Relaxed structures from a DFT study of cyclo[C(CH3)(O)CHCHCHCH] adsorbed on Rh(211)

They can include metastable forms and reference structures, such as a clean host or a free molecule. Learned potentials proposed many of the starting structures, and made any amorphous part.

A slab (C6H7ORh72), relaxed in rev-vdW-DF2 with the first 36 atoms held:
86
Lattice="10.4379 0 0 -2.0876 10.227 0 0 0 25" pbc="T T F"
Rh 9.394 0.852 6
Rh 7.307 2.557 6
Rh 5.219 4.261 6
Rh 3.131 5.966 6
Rh 1.044 7.67 6
Rh -1.044 9.375 6
Rh 3.479 0 6.778
Rh 1.392 1.704 6.778
Rh -0.696 3.409 6.778
Rh 7.654 5.114 6.778
Rh 5.567 6.818 6.778
Rh 3.479 8.523 6.778
Rh 5.915 0.852 7.556
Rh 3.827 2.557 7.556
Rh 1.74 4.261 7.556
Rh -0.348 5.966 7.556
Rh 8.002 7.67 7.556
Rh 5.915 9.375 7.556
Rh 0 0 8.334
Rh 8.35 1.704 8.334
Rh 6.263 3.409 8.334
Rh 4.175 5.114 8.334
Rh 2.088 6.818 8.334
Rh 0 8.523 8.334
Rh 2.436 0.852 9.112
Rh 0.348 2.557 9.112
Rh 8.698 4.261 9.112
Rh 6.611 5.966 9.112
Rh 4.523 7.67 9.112
Rh 2.436 9.375 9.112
Rh 6.959 0 9.89
Rh 4.871 1.704 9.89
Rh 2.783 3.409 9.89
Rh 0.696 5.114 9.89
Rh -1.392 6.818 9.89
Rh 6.959 8.523 9.89
Rh 9.379 0.841 10.654
Rh 7.298 2.548 10.656
Rh 5.213 4.252 10.655
Rh 3.123 5.951 10.654
Rh 1.042 7.658 10.654
Rh -1.048 9.367 10.652
Rh 1.368 1.683 11.396
Rh 9.714 3.396 11.412
Rh 7.638 5.093 11.432
Rh 5.567 6.777 11.435
Rh 3.474 8.495 11.394
Rh 1.382 10.21 11.389
Rh 5.923 0.847 12.175
Rh 3.826 2.552 12.176
Rh 1.731 4.267 12.177
Rh -0.368 5.979 12.202
Rh 8.005 7.658 12.188
Rh 5.935 9.352 12.193
Rh 8.353 1.701 13.03
Rh 6.249 3.384 12.998
Rh 4.157 5.112 13.033
Rh 2.085 6.825 13.034
Rh 0.006 8.528 13.022
Rh -2.085 10.225 13.026
Rh 2.431 0.841 13.692
Rh 0.346 2.542 13.69
Rh 4.499 7.673 13.69
Rh 2.425 9.364 13.691
Rh 8.692 4.248 13.775
Rh 6.55 5.93 13.881
Rh 4.832 1.639 14.414
Rh 2.756 3.358 14.412
Rh 0.722 5.052 14.411
Rh 4.834 10.192 14.408
Rh -1.315 6.788 14.508
Rh 6.908 8.576 14.455
H 5.904 3.879 15.705
C 6.658 4.672 15.72
C 8.099 4.387 15.83
C 6.39 6.03 16.04
O 8.061 7.885 15.985
H 8.439 3.409 16.195
C 8.734 5.638 16.271
H 5.403 6.38 16.355
C 7.646 6.655 16.65
H -0.806 5.597 16.9
C 7.494 6.938 18.135
H 6.696 7.679 18.295
H 8.435 7.338 18.538
H 7.234 6.016 18.677

A slab (C6H7ORh72), relaxed in rev-vdW-DF2 with the first 36 atoms held:
86
Lattice="10.4379 0 0 -2.0876 10.227 0 0 0 25" pbc="T T F"
Rh 9.394 0.852 6
Rh 7.307 2.557 6
Rh 5.219 4.261 6
Rh 3.131 5.966 6
Rh 1.044 7.67 6
Rh -1.044 9.375 6
Rh 3.479 0 6.778
Rh 1.392 1.704 6.778
Rh -0.696 3.409 6.778
Rh 7.654 5.114 6.778
Rh 5.567 6.818 6.778
Rh 3.479 8.523 6.778
Rh 5.915 0.852 7.556
Rh 3.827 2.557 7.556
Rh 1.74 4.261 7.556
Rh -0.348 5.966 7.556
Rh 8.002 7.67 7.556
Rh 5.915 9.375 7.556
Rh 0 0 8.334
Rh 8.35 1.704 8.334
Rh 6.263 3.409 8.334
Rh 4.175 5.114 8.334
Rh 2.088 6.818 8.334
Rh 0 8.523 8.334
Rh 2.436 0.852 9.112
Rh 0.348 2.557 9.112
Rh 8.698 4.261 9.112
Rh 6.611 5.966 9.112
Rh 4.523 7.67 9.112
Rh 2.436 9.375 9.112
Rh 6.959 0 9.89
Rh 4.871 1.704 9.89
Rh 2.783 3.409 9.89
Rh 0.696 5.114 9.89
Rh -1.392 6.818 9.89
Rh 6.959 8.523 9.89
Rh 9.386 0.84 10.653
Rh 7.298 2.543 10.656
Rh 5.21 4.25 10.66
Rh 3.12 5.954 10.656
Rh 1.034 7.66 10.653
Rh -1.053 9.364 10.655
Rh 1.39 1.673 11.435
Rh 9.737 3.379 11.4
Rh 7.646 5.098 11.387
Rh 5.553 6.807 11.387
Rh 3.45 8.512 11.4
Rh 1.362 10.219 11.435
Rh 5.898 0.869 12.202
Rh 3.827 2.557 12.197
Rh 1.759 4.248 12.202
Rh -0.339 5.957 12.178
Rh 8.002 7.67 12.174
Rh 5.905 9.382 12.178
Rh 8.335 1.71 13.034
Rh 6.272 3.432 13.024
Rh 4.196 5.128 13.024
Rh 2.096 6.803 13.034
Rh -0.003 8.504 13.019
Rh 8.332 10.221 13.019
Rh 0.311 2.558 13.697
Rh 8.69 4.258 13.694
Rh 6.608 5.962 13.69
Rh 4.521 7.661 13.694
Rh 2.444 9.339 13.697
Rh 2.396 0.803 13.779
Rh 0.642 5.088 14.41
Rh 9.008 6.782 14.417
Rh 6.931 8.478 14.417
Rh 4.857 10.169 14.41
Rh 4.853 1.679 14.46
Rh 2.763 3.386 14.46
O 2.088 0.427 15.694
C 4.791 2.574 16.449
C 3.652 3.505 16.449
C 4.296 1.24 16.474
C 2.443 2.753 16.473
C 2.762 1.253 16.622
H 5.808 2.886 16.694
H 3.755 4.563 16.693
H 4.856 0.386 16.863
H 1.495 3.131 16.862
C 2.356 0.756 18.016
H 1.265 0.832 18.13
H 0.561 9.929 18.13
H 2.844 1.353 18.802

A slab (C6H7ORh72), relaxed in rev-vdW-DF2 with the first 36 atoms held:
86
Lattice="10.4379 0 0 -2.0876 10.227 0 0 0 25" pbc="T T F"
Rh 9.394 0.852 6
Rh 7.307 2.557 6
Rh 5.219 4.261 6
Rh 3.131 5.966 6
Rh 1.044 7.67 6
Rh -1.044 9.375 6
Rh 3.479 0 6.778
Rh 1.392 1.704 6.778
Rh -0.696 3.409 6.778
Rh 7.654 5.114 6.778
Rh 5.567 6.818 6.778
Rh 3.479 8.523 6.778
Rh 5.915 0.852 7.556
Rh 3.827 2.557 7.556
Rh 1.74 4.261 7.556
Rh -0.348 5.966 7.556
Rh 8.002 7.67 7.556
Rh 5.915 9.375 7.556
Rh 0 0 8.334
Rh 8.35 1.704 8.334
Rh 6.263 3.409 8.334
Rh 4.175 5.114 8.334
Rh 2.088 6.818 8.334
Rh 0 8.523 8.334
Rh 2.436 0.852 9.112
Rh 0.348 2.557 9.112
Rh 8.698 4.261 9.112
Rh 6.611 5.966 9.112
Rh 4.523 7.67 9.112
Rh 2.436 9.375 9.112
Rh 6.959 0 9.89
Rh 4.871 1.704 9.89
Rh 2.783 3.409 9.89
Rh 0.696 5.114 9.89
Rh -1.392 6.818 9.89
Rh 6.959 8.523 9.89
Rh 9.391 0.848 10.645
Rh 7.295 2.543 10.644
Rh -1.055 9.36 10.644
Rh 5.191 4.255 10.693
Rh 3.119 5.951 10.66
Rh 1.044 7.642 10.693
Rh 1.368 1.678 11.401
Rh 9.721 3.381 11.402
Rh 7.642 5.089 11.395
Rh 5.555 6.801 11.387
Rh 3.465 8.507 11.387
Rh 1.37 10.21 11.395
Rh 5.906 0.858 12.171
Rh 3.804 2.559 12.194
Rh 1.723 4.24 12.191
Rh -0.341 5.944 12.194
Rh 8.01 7.663 12.171
Rh 5.896 9.352 12.187
Rh 8.336 1.697 13.022
Rh 6.264 3.405 13.031
Rh -0.004 8.523 13.031
Rh 8.346 10.212 13.022
Rh 4.201 5.084 13.079
Rh 2.054 6.837 13.079
Rh 2.419 0.818 13.697
Rh 0.305 2.504 13.693
Rh 8.668 4.238 13.697
Rh 6.64 5.957 13.696
Rh 4.583 7.744 13.738
Rh 2.421 9.402 13.696
Rh 6.933 0.003 14.415
Rh 4.846 1.66 14.409
Rh 9.007 6.785 14.409
Rh 6.966 8.498 14.415
Rh 2.744 3.326 14.472
Rh 0.623 5.058 14.472
O 3.409 6.309 14.688
C 3.037 5.85 16.038
C 3.372 4.364 16.199
C 1.515 5.88 16.2
H 4.383 4.08 16.501
H 1.032 6.814 16.5
C 2.189 3.65 16.561
C 1.051 4.579 16.561
H 4.853 6.667 16.878
H 3.462 7.79 16.892
C 3.765 6.741 17.032
H 2.164 2.686 17.07
H 0.112 4.361 17.07
H 3.527 6.432 18.061

A slab (C6H7ORh72), relaxed in rev-vdW-DF2 with the first 36 atoms held:
86
Lattice="10.4379 0 0 -2.0876 10.227 0 0 0 25" pbc="T T F"
Rh 9.394 0.852 6
Rh 7.307 2.557 6
Rh 5.219 4.261 6
Rh 3.131 5.966 6
Rh 1.044 7.67 6
Rh -1.044 9.375 6
Rh 3.479 0 6.778
Rh 1.392 1.704 6.778
Rh -0.696 3.409 6.778
Rh 7.654 5.114 6.778
Rh 5.567 6.818 6.778
Rh 3.479 8.523 6.778
Rh 5.915 0.852 7.556
Rh 3.827 2.557 7.556
Rh 1.74 4.261 7.556
Rh -0.348 5.966 7.556
Rh 8.002 7.67 7.556
Rh 5.915 9.375 7.556
Rh 0 0 8.334
Rh 8.35 1.704 8.334
Rh 6.263 3.409 8.334
Rh 4.175 5.114 8.334
Rh 2.088 6.818 8.334
Rh 0 8.523 8.334
Rh 2.436 0.852 9.112
Rh 0.348 2.557 9.112
Rh 8.698 4.261 9.112
Rh 6.611 5.966 9.112
Rh 4.523 7.67 9.112
Rh 2.436 9.375 9.112
Rh 6.959 0 9.89
Rh 4.871 1.704 9.89
Rh 2.783 3.409 9.89
Rh 0.696 5.114 9.89
Rh -1.392 6.818 9.89
Rh 6.959 8.523 9.89
Rh 9.396 0.845 10.64
Rh 1.036 7.658 10.649
Rh -1.047 9.371 10.645
Rh 7.285 2.548 10.675
Rh 5.204 4.243 10.68
Rh 3.129 5.953 10.658
Rh 1.375 1.684 11.392
Rh 9.72 3.388 11.394
Rh 7.613 5.1 11.433
Rh 5.55 6.787 11.421
Rh 3.469 8.486 11.42
Rh 1.376 10.198 11.397
Rh 5.916 0.838 12.169
Rh 3.814 2.547 12.169
Rh 1.737 4.255 12.17
Rh -0.349 5.965 12.157
Rh 8.009 7.681 12.165
Rh 5.908 9.356 12.165
Rh 8.352 1.686 13.016
Rh 2.072 6.798 13.004
Rh 0.006 8.528 13.022
Rh 8.339 10.218 13.034
Rh 6.299 3.435 13.086
Rh 4.177 5.096 13.13
Rh 2.416 0.84 13.695
Rh 0.325 2.524 13.69
Rh 8.742 4.247 13.691
Rh 2.431 9.372 13.7
Rh 6.694 5.99 13.815
Rh 4.48 7.639 13.775
Rh 4.776 1.598 14.435
Rh 2.678 3.323 14.446
Rh 0.654 5.067 14.402
Rh -1.33 6.814 14.404
Rh 6.966 8.562 14.421
Rh 4.842 10.184 14.405
O 5.91 3.166 15.13
C 4.171 5.015 15.266
C 4.353 6.482 15.562
H 3.197 4.676 15.769
C 6.456 5.4 15.845
C 5.415 4.291 15.858
C 5.771 6.654 15.881
H 3.587 7.029 16.124
H 7.401 5.241 16.374
H 6.148 7.538 16.415
H 4.366 3.021 17.264
C 5.137 3.808 17.286
H 6.054 3.393 17.728
H 4.779 4.639 17.913

A slab (C6H7ORh72), relaxed in rev-vdW-DF2 with the first 36 atoms held:
86
Lattice="10.4379 0 0 -2.0876 10.227 0 0 0 25" pbc="T T F"
Rh 9.394 0.852 6
Rh 7.307 2.557 6
Rh 5.219 4.261 6
Rh 3.131 5.966 6
Rh 1.044 7.67 6
Rh -1.044 9.375 6
Rh 3.479 0 6.778
Rh 1.392 1.704 6.778
Rh -0.696 3.409 6.778
Rh 7.654 5.114 6.778
Rh 5.567 6.818 6.778
Rh 3.479 8.523 6.778
Rh 5.915 0.852 7.556
Rh 3.827 2.557 7.556
Rh 1.74 4.261 7.556
Rh -0.348 5.966 7.556
Rh 8.002 7.67 7.556
Rh 5.915 9.375 7.556
Rh 0 0 8.334
Rh 8.35 1.704 8.334
Rh 6.263 3.409 8.334
Rh 4.175 5.114 8.334
Rh 2.088 6.818 8.334
Rh 0 8.523 8.334
Rh 2.436 0.852 9.112
Rh 0.348 2.557 9.112
Rh 8.698 4.261 9.112
Rh 6.611 5.966 9.112
Rh 4.523 7.67 9.112
Rh 2.436 9.375 9.112
Rh 6.959 0 9.89
Rh 4.871 1.704 9.89
Rh 2.783 3.409 9.89
Rh 0.696 5.114 9.89
Rh -1.392 6.818 9.89
Rh 6.959 8.523 9.89
Rh 9.383 0.842 10.66
Rh 7.295 2.546 10.659
Rh 5.215 4.253 10.655
Rh 3.123 5.954 10.655
Rh 1.035 7.658 10.657
Rh -1.051 9.367 10.656
Rh 1.375 1.693 11.391
Rh 9.712 3.394 11.424
Rh 7.638 5.085 11.445
Rh 5.559 6.794 11.405
Rh 3.468 8.493 11.398
Rh 1.379 10.208 11.392
Rh 5.92 0.842 12.177
Rh 3.83 2.557 12.175
Rh 1.732 4.269 12.181
Rh -0.374 5.959 12.204
Rh 8.002 7.667 12.18
Rh 5.933 9.358 12.195
Rh 8.351 1.688 13.023
Rh 6.242 3.401 13.018
Rh 4.17 5.117 13.035
Rh 2.076 6.821 13.032
Rh 0.007 8.539 13.023
Rh -2.077 10.222 13.035
Rh 2.434 0.848 13.695
Rh 0.354 2.538 13.69
Rh 4.496 7.667 13.681
Rh 2.425 9.37 13.696
Rh 8.673 4.254 13.782
Rh 6.59 5.95 13.78
Rh 4.841 1.66 14.418
Rh 2.763 3.361 14.415
Rh 0.712 5.062 14.418
Rh -1.337 6.819 14.449
Rh 4.826 10.195 14.415
Rh 6.908 8.47 14.472
O 8.195 3.946 15.674
C 6.544 5.84 15.893
H 5.574 5.392 16.148
C 6.748 7.267 16.235
C 7.798 5.072 16.418
C 8.849 6.194 16.438
C 8.18 7.461 16.47
H 5.992 7.84 16.786
H 8.606 8.371 16.892
H -0.641 6.023 16.96
H 6.74 3.797 17.815
C 7.527 4.565 17.845
H 8.441 4.115 18.258
H 7.203 5.389 18.498
